Relaxed structures: Fm-3m MgS(100) on Pm-3m BaZrO3(100)

5 cells of MgS(100) on 4 of BaZrO3(100), with [031] along [010]; the film is strained by +2.4% and +2.4% in the plane and −1.2% along its normal. The learned potential PET-MAD placed the film on the substrate, for up to three pairs of terminations. DFT then relaxed up to 6 Å on each side of the interface, with the rest of the substrate held and the rest of the film rigid, and the same atoms of each slab alone.

The interface (20 Ba, 35 Mg, 60 O, 35 S and 20 Zr atoms), relaxed in r2SCAN+rVV10:
170
Lattice="8.3894 0 0 0 8.3894 0 0 0 50.4" pbc="T T F"
O 2.089 2.092 6.802
O 6.283 2.092 6.802
O 2.089 6.287 6.802
O 6.283 6.287 6.802
Ba 0.007 0.002 6.952
Ba 4.201 0.002 6.952
Ba 0.007 4.197 6.952
Ba 4.201 4.197 6.952
Zr 2.098 2.097 8.843
Zr 6.293 2.097 8.843
Zr 2.098 6.291 8.843
Zr 6.293 6.291 8.843
O 4.193 2.091 8.869
O 8.388 2.091 8.869
O 2.095 4.192 8.869
O 6.29 4.192 8.869
O 4.193 6.285 8.869
O 8.388 6.285 8.869
O 2.095 8.387 8.869
O 6.29 8.387 8.869
Ba 0 -0.001 11.017
Ba 4.195 -0.001 11.017
O 2.097 2.096 10.994
O 6.292 2.096 10.994
Ba 0 4.194 11.017
Ba 4.195 4.194 11.017
O 2.097 6.29 10.994
O 6.292 6.29 10.994
O 2.097 0 13.084
O 6.292 0 13.084
O 0 2.097 13.084
Zr 2.097 2.097 13.084
O 4.195 2.097 13.084
Zr 6.292 2.097 13.084
O 2.097 4.195 13.084
O 6.292 4.195 13.084
O 0 6.292 13.084
Zr 2.097 6.292 13.084
O 4.195 6.292 13.084
Zr 6.292 6.292 13.084
Ba 0 0 15.181
Ba 4.195 0 15.181
O 2.097 2.097 15.181
O 6.292 2.097 15.181
Ba 0 4.195 15.181
Ba 4.195 4.195 15.181
O 2.097 6.292 15.181
O 6.292 6.292 15.181
O 2.097 0 17.278
O 6.292 0 17.278
O 0 2.097 17.278
Zr 2.097 2.097 17.278
O 4.195 2.097 17.278
Zr 6.292 2.097 17.278
O 2.097 4.195 17.278
O 6.292 4.195 17.278
O 0 6.292 17.278
Zr 2.097 6.292 17.278
O 4.195 6.292 17.278
Zr 6.292 6.292 17.278
Ba 0 0 19.376
Ba 4.195 0 19.376
O 2.097 2.097 19.376
O 6.292 2.097 19.376
Ba 0 4.195 19.376
Ba 4.195 4.195 19.376
O 2.097 6.292 19.376
O 6.292 6.292 19.376
O 8.373 2.09 21.388
O 2.111 4.178 21.389
O 6.279 4.212 21.388
O 0.017 6.3 21.388
O 6.296 0.015 21.516
Zr 2.071 2.104 21.457
O 4.181 2.098 21.516
Zr 6.299 2.125 21.457
Zr 2.091 6.266 21.457
O 4.209 6.293 21.516
Zr 6.319 6.286 21.457
O 2.093 8.376 21.515
Ba 4.195 0.002 23.491
Ba 0 0 23.581
O 1.821 2.189 23.571
O 6.383 2.377 23.571
Ba 4.194 4.195 23.578
O 2.007 6.016 23.571
O 6.571 6.203 23.571
Ba 0 4.196 23.689
O 6.232 0.101 25.248
O 4.097 2.039 25.249
O 4.295 6.354 25.246
O 2.16 8.293 25.249
Zr 2.075 1.954 25.572
Zr 6.149 2.121 25.572
Zr 2.241 6.269 25.572
Zr 6.313 6.437 25.572
O 8.225 1.995 25.94
O 2.204 4.032 25.939
O 6.189 4.364 25.94
O 0.169 6.4 25.939
S 1.957 1.159 28.147
Mg 7.967 1.828 28.053
S 5.351 2.244 28.147
Mg 2.375 3.774 28.051
Mg 6.023 4.622 28.053
S 3.043 6.153 28.146
Mg 0.427 6.57 28.052
S 6.438 7.238 28.146
Mg 4.197 0.004 28.352
S 0.004 4.199 28.414
S 7.597 1.606 30.724
S 2.597 3.403 30.724
S 5.8 4.995 30.724
S 0.799 6.793 30.724
S 4.198 0.004 30.813
Mg 1.696 0.904 30.758
Mg 5.097 2.507 30.758
Mg 0.004 4.199 30.82
Mg 3.299 5.892 30.757
Mg 6.7 7.495 30.758
Mg 4.198 0.005 33.318
S 1.681 0.844 33.318
Mg 7.554 1.683 33.318
S 5.037 2.522 33.318
Mg 2.52 3.36 33.318
S 0.004 4.199 33.318
Mg 5.876 5.038 33.318
S 3.359 5.877 33.318
Mg 0.843 6.716 33.318
S 6.715 7.555 33.318
S 4.198 0.005 35.878
Mg 1.681 0.844 35.878
S 7.554 1.683 35.878
Mg 5.037 2.522 35.878
S 2.52 3.36 35.878
Mg 0.004 4.199 35.878
S 5.876 5.038 35.878
Mg 3.359 5.877 35.878
S 0.843 6.716 35.878
Mg 6.715 7.555 35.878
Mg 4.198 0.005 38.438
S 1.681 0.844 38.438
Mg 7.554 1.683 38.438
S 5.037 2.522 38.438
Mg 2.52 3.36 38.438
S 0.004 4.199 38.438
Mg 5.876 5.038 38.438
S 3.359 5.877 38.438
Mg 0.843 6.716 38.438
S 6.715 7.555 38.438
S 4.197 0.001 40.971
Mg 1.685 0.844 41.041
S 7.553 1.679 40.971
Mg 5.04 2.522 41.041
S 2.519 3.357 40.971
Mg 0.007 4.199 41.041
S 5.875 5.035 40.971
Mg 3.362 5.877 41.041
S 0.842 6.712 40.971
Mg 6.718 7.555 41.041
Mg 4.198 0.005 43.449
Mg 7.554 1.683 43.449
Mg 2.521 3.361 43.449
Mg 5.876 5.039 43.449
Mg 0.843 6.716 43.449
S 1.681 0.84 43.625
S 5.037 2.518 43.625
S 0.003 4.196 43.625
S 3.359 5.874 43.625
S 6.715 7.552 43.625

The strained slab of Fm-3m MgS(100) alone (35 Mg and 35 S atoms), relaxed in r2SCAN+rVV10:
70
Lattice="8.3894 0 0 0 8.3894 0 0 0 28.8" pbc="T T F"
S 1.682 0.844 6.653
S 5.038 2.522 6.653
S 0.004 4.2 6.653
S 3.36 5.878 6.653
S 6.716 7.556 6.653
Mg 4.199 0.008 6.829
Mg 7.554 1.686 6.829
Mg 2.521 3.364 6.829
Mg 5.876 5.042 6.829
Mg 0.843 6.72 6.829
Mg 1.683 0.846 9.237
Mg 5.039 2.524 9.237
Mg 0.005 4.202 9.237
Mg 3.361 5.88 9.237
Mg 6.717 7.558 9.237
S 4.199 0.006 9.308
S 7.555 1.684 9.308
S 2.521 3.361 9.308
S 5.877 5.039 9.308
S 0.843 6.717 9.308
Mg 4.199 0.009 11.84
S 1.683 0.848 11.84
Mg 7.555 1.687 11.84
S 5.038 2.526 11.84
Mg 2.521 3.365 11.84
S 0.005 4.204 11.84
Mg 5.877 5.043 11.84
S 3.36 5.882 11.84
Mg 0.844 6.721 11.84
S 6.716 7.56 11.84
S 4.199 0.009 14.4
Mg 1.683 0.848 14.4
S 7.555 1.687 14.4
Mg 5.038 2.526 14.4
S 2.521 3.365 14.4
Mg 0.005 4.204 14.4
S 5.877 5.043 14.4
Mg 3.36 5.882 14.4
S 0.844 6.721 14.4
Mg 6.716 7.56 14.4
Mg 4.199 0.009 16.96
S 1.683 0.848 16.96
Mg 7.555 1.687 16.96
S 5.038 2.526 16.96
Mg 2.521 3.365 16.96
S 0.005 4.204 16.96
Mg 5.877 5.043 16.96
S 3.36 5.882 16.96
Mg 0.844 6.721 16.96
S 6.716 7.56 16.96
S 4.199 0.005 19.492
S 7.554 1.683 19.492
S 2.521 3.361 19.492
S 5.876 5.039 19.492
S 0.843 6.717 19.492
Mg 1.686 0.848 19.563
Mg 5.041 2.526 19.563
Mg 0.008 4.204 19.563
Mg 3.364 5.882 19.563
Mg 6.719 7.56 19.563
Mg 4.2 0.01 21.971
Mg 7.555 1.687 21.971
Mg 2.522 3.365 21.971
Mg 5.877 5.043 21.971
Mg 0.844 6.721 21.971
S 1.682 0.845 22.147
S 5.038 2.522 22.147
S 0.004 4.2 22.147
S 3.36 5.878 22.147
S 6.716 7.556 22.147

The interface (20 Ba, 35 Mg, 60 O, 35 S and 20 Zr atoms), relaxed in r2SCAN+rVV10:
170
Lattice="8.3894 0 0 0 8.3894 0 0 0 50.4" pbc="T T F"
O 0.002 2.095 6.819
Zr 2.095 2.093 6.847
O 4.197 2.095 6.819
Zr 6.29 2.093 6.847
O 2.101 4.192 6.821
O 6.295 4.192 6.821
O 0.002 6.289 6.819
Zr 2.095 6.288 6.847
O 4.197 6.289 6.819
Zr 6.29 6.288 6.847
O 2.101 8.387 6.821
O 6.295 8.387 6.821
O 2.1 2.096 8.83
O 6.294 2.096 8.83
Ba 4.193 4.192 8.754
Ba 8.387 4.192 8.754
O 2.1 6.29 8.83
O 6.294 6.29 8.83
Ba 4.193 8.387 8.754
Ba 8.387 8.387 8.754
O 0.001 2.095 10.941
Zr 2.095 2.096 10.95
O 4.196 2.095 10.941
Zr 6.29 2.096 10.95
O 2.1 4.194 10.942
O 6.295 4.194 10.942
O 0.001 6.289 10.941
Zr 2.095 6.291 10.95
O 4.196 6.289 10.941
Zr 6.29 6.291 10.95
O 2.1 8.388 10.942
O 6.295 8.388 10.942
Ba 0 0 13.025
Ba 4.195 0 13.025
O 2.097 2.097 13.025
O 6.292 2.097 13.025
Ba 0 4.195 13.025
Ba 4.195 4.195 13.025
O 2.097 6.292 13.025
O 6.292 6.292 13.025
O 2.097 0 15.122
O 6.292 0 15.122
O 0 2.097 15.122
Zr 2.097 2.097 15.122
O 4.195 2.097 15.122
Zr 6.292 2.097 15.122
O 2.097 4.195 15.122
O 6.292 4.195 15.122
O 0 6.292 15.122
Zr 2.097 6.292 15.122
O 4.195 6.292 15.122
Zr 6.292 6.292 15.122
Ba 0 0 17.22
Ba 4.195 0 17.22
O 2.097 2.097 17.22
O 6.292 2.097 17.22
Ba 0 4.195 17.22
Ba 4.195 4.195 17.22
O 2.097 6.292 17.22
O 6.292 6.292 17.22
O 2.097 0 19.317
O 6.292 0 19.317
O 0 2.097 19.317
Zr 2.097 2.097 19.317
O 4.195 2.097 19.317
Zr 6.292 2.097 19.317
O 2.097 4.195 19.317
O 6.292 4.195 19.317
O 0 6.292 19.317
Zr 2.097 6.292 19.317
O 4.195 6.292 19.317
Zr 6.292 6.292 19.317
Ba 4.194 0.001 21.387
Ba 8.388 0.001 21.383
O 6.272 2.021 21.412
O 2.175 2.077 21.412
Ba 0 4.194 21.364
Ba 4.195 4.196 21.384
O 6.215 6.313 21.412
O 2.118 6.37 21.412
O 0.035 2.06 23.36
O 2.133 4.231 23.359
O 6.255 4.16 23.36
O 8.354 6.33 23.359
Zr 2.123 2.12 23.531
Zr 6.314 2.073 23.532
Zr 2.074 6.317 23.529
Zr 6.267 6.27 23.53
O 2.134 0.031 23.611
O 4.224 2.062 23.612
O 4.165 6.328 23.61
O 6.256 8.36 23.611
Ba -0.001 4.196 25.17
Ba 8.388 0.001 25.453
Ba 4.194 4.195 25.453
Ba 4.193 8.382 25.531
O 6.63 2.147 25.603
O 2.051 2.438 25.602
O 6.338 5.959 25.602
O 1.762 6.248 25.602
Mg 6.816 2.112 27.664
Mg 2.086 2.624 27.663
Mg 6.304 5.772 27.664
Mg 1.575 6.283 27.662
S 1.735 0.322 28.071
S 4.513 2.465 28.072
S 0 4.2 28.112
S 3.878 5.936 28.07
S 6.654 8.076 28.072
Mg 4.195 0.007 28.632
Mg 1.577 0.787 30.723
S 7.506 1.745 30.66
Mg 4.976 2.625 30.723
S 2.456 3.316 30.661
S 5.933 5.084 30.661
Mg 3.413 5.778 30.723
S 0.884 6.657 30.662
Mg 6.812 7.614 30.722
Mg 0 4.201 30.773
S 4.194 0.005 30.906
Mg 4.194 0.006 33.29
S 1.677 0.845 33.29
Mg 7.55 1.684 33.29
S 5.033 2.523 33.29
Mg 2.516 3.362 33.29
S -0.001 4.201 33.29
Mg 5.872 5.04 33.29
S 3.355 5.879 33.29
Mg 0.838 6.718 33.29
S 6.711 7.557 33.29
S 4.194 0.006 35.85
Mg 1.677 0.845 35.85
S 7.55 1.684 35.85
Mg 5.033 2.523 35.85
S 2.516 3.362 35.85
Mg -0.001 4.201 35.85
S 5.872 5.04 35.85
Mg 3.355 5.879 35.85
S 0.838 6.718 35.85
Mg 6.711 7.557 35.85
Mg 4.194 0.006 38.41
S 1.677 0.845 38.41
Mg 7.55 1.684 38.41
S 5.033 2.523 38.41
Mg 2.516 3.362 38.41
S -0.001 4.201 38.41
Mg 5.872 5.04 38.41
S 3.355 5.879 38.41
Mg 0.838 6.718 38.41
S 6.711 7.557 38.41
S 4.193 0.002 40.942
S 7.549 1.68 40.942
S 2.515 3.358 40.942
S 5.871 5.036 40.942
S 0.838 6.714 40.942
Mg 1.681 0.845 41.013
Mg 5.036 2.523 41.013
Mg 0.003 4.201 41.013
Mg 3.358 5.879 41.013
Mg 6.714 7.557 41.013
Mg 4.194 0.006 43.421
Mg 7.55 1.684 43.421
Mg 2.517 3.362 43.421
Mg 5.872 5.04 43.421
Mg 0.839 6.718 43.421
S 1.677 0.841 43.597
S 5.033 2.519 43.597
S -0.001 4.197 43.597
S 3.355 5.875 43.597
S 6.711 7.553 43.597
